Relaxed surfaces of Mo3Ge (Pm-3n)

Miller indices refer to the conventional cell with roughly a = 4.9 Å. A slab's termination, or an adsorbate's site, needn't be the most stable one. Unless it was free, the lattice is the bulk crystal's, which may come from another functional.

A (110) slab with C added as an adsorbate (CGe6Mo18), relaxed in RPBE with the first 17 atoms held:
25
Lattice="4.9828 0 0 0 7.0468 0 0 0 25.1501" pbc="T T F"
Ge 2.491 6.991 6.147
Mo 2.491 4.344 7.032
Mo 0 6.425 6.964
Mo 1.272 1.727 7.908
Mo 3.711 1.727 7.908
Mo 0 4.424 8.469
Mo 2.491 6.075 8.686
Ge 2.491 3.518 9.598
Ge 0 7.012 9.598
Mo 0 2.669 10.415
Mo 2.491 0.896 10.463
Mo 1.246 5.283 11.325
Mo 3.737 5.283 11.325
Mo 0 0.896 12.187
Mo 2.491 2.669 12.235
Ge 0 3.518 13.052
Ge 2.491 7.012 13.052
Mo 4.981 6.065 13.973
Mo 2.437 4.51 14.08
Mo 3.815 1.695 14.786
Mo 1.301 1.831 14.834
C 2.855 3.365 15.726
Mo 4.753 4.24 15.723
Mo 2.529 6.439 15.695
Ge 0.053 6.934 16.507

A (110) slab with C added as an adsorbate (CGe6Mo18), relaxed in RPBE with the first 17 atoms held:
25
Lattice="4.9828 0 0 0 7.0468 0 0 0 25.1501" pbc="T T F"
Ge 2.491 6.991 6.147
Mo 2.491 4.344 7.032
Mo 0 6.425 6.964
Mo 1.272 1.727 7.908
Mo 3.711 1.727 7.908
Mo 0 4.424 8.469
Mo 2.491 6.075 8.686
Ge 2.491 3.518 9.598
Ge 0 7.012 9.598
Mo 0 2.669 10.415
Mo 2.491 0.896 10.463
Mo 1.246 5.283 11.325
Mo 3.737 5.283 11.325
Mo 0 0.896 12.187
Mo 2.491 2.669 12.235
Ge 0 3.518 13.052
Ge 2.491 7.012 13.052
Mo 0 6.079 13.974
Mo 2.491 4.511 14.081
Mo 1.238 1.778 14.817
Mo 3.745 1.778 14.817
C 2.491 3.365 15.722
Mo 0 4.216 15.697
Mo 2.491 6.414 15.713
Ge 0 6.944 16.502

A (110) slab with O added as an adsorbate (Ge6Mo18O), relaxed in RPBE with the first 17 atoms held:
25
Lattice="4.9828 0 0 0 7.0468 0 0 0 25.1501" pbc="T T F"
Ge 2.491 6.991 6.147
Mo 2.491 4.344 7.032
Mo 0 6.425 6.964
Mo 1.272 1.727 7.908
Mo 3.711 1.727 7.908
Mo 0 4.424 8.469
Mo 2.491 6.075 8.686
Ge 2.491 3.518 9.598
Ge 0 7.012 9.598
Mo 0 2.669 10.415
Mo 2.491 0.896 10.463
Mo 1.246 5.283 11.325
Mo 3.737 5.283 11.325
Mo 0 0.896 12.187
Mo 2.491 2.669 12.235
Ge 0 3.518 13.052
Ge 2.491 7.012 13.052
Mo 0.001 6.159 13.935
Mo 2.504 4.442 14.164
Mo 1.235 1.691 14.807
Mo 3.732 1.674 14.816
Mo 4.827 4.28 15.582
Mo 2.479 6.455 15.675
O 0.063 2.482 16.299
Ge 4.954 6.698 16.609

A (110) slab with O added as an adsorbate (Ge6Mo18O), relaxed in RPBE with the first 17 atoms held:
25
Lattice="4.9828 0 0 0 7.0468 0 0 0 25.1501" pbc="T T F"
Ge 2.491 6.991 6.147
Mo 2.491 4.344 7.032
Mo 0 6.425 6.964
Mo 1.272 1.727 7.908
Mo 3.711 1.727 7.908
Mo 0 4.424 8.469
Mo 2.491 6.075 8.686
Ge 2.491 3.518 9.598
Ge 0 7.012 9.598
Mo 0 2.669 10.415
Mo 2.491 0.896 10.463
Mo 1.246 5.283 11.325
Mo 3.737 5.283 11.325
Mo 0 0.896 12.187
Mo 2.491 2.669 12.235
Ge 0 3.518 13.052
Ge 2.491 7.012 13.052
Mo 0.01 6.059 14.04
Mo 2.468 4.453 14.07
Mo 3.756 1.746 14.746
Mo 1.273 1.808 14.66
Mo 4.564 4.305 15.761
Mo 2.576 6.315 15.771
Ge 0.233 0.268 16.486
O 3.516 5.099 17.116

A (110) slab with O added as an adsorbate (Ge6Mo18O), relaxed in RPBE with the first 17 atoms held:
25
Lattice="4.9828 0 0 0 7.0468 0 0 0 25.1501" pbc="T T F"
Ge 2.491 6.991 6.147
Mo 2.491 4.344 7.032
Mo 0 6.425 6.964
Mo 1.272 1.727 7.908
Mo 3.711 1.727 7.908
Mo 0 4.424 8.469
Mo 2.491 6.075 8.686
Ge 2.491 3.518 9.598
Ge 0 7.012 9.598
Mo 0 2.669 10.415
Mo 2.491 0.896 10.463
Mo 1.246 5.283 11.325
Mo 3.737 5.283 11.325
Mo 0 0.896 12.187
Mo 2.491 2.669 12.235
Ge 0 3.518 13.052
Ge 2.491 7.012 13.052
Mo 0 6.088 13.953
Mo 2.491 4.438 14.127
Mo 1.23 1.768 14.71
Mo 3.753 1.768 14.71
Mo 2.491 6.465 15.668
Mo 4.981 4.165 15.837
Ge 0 0.068 16.459
O 4.98 3.998 17.535
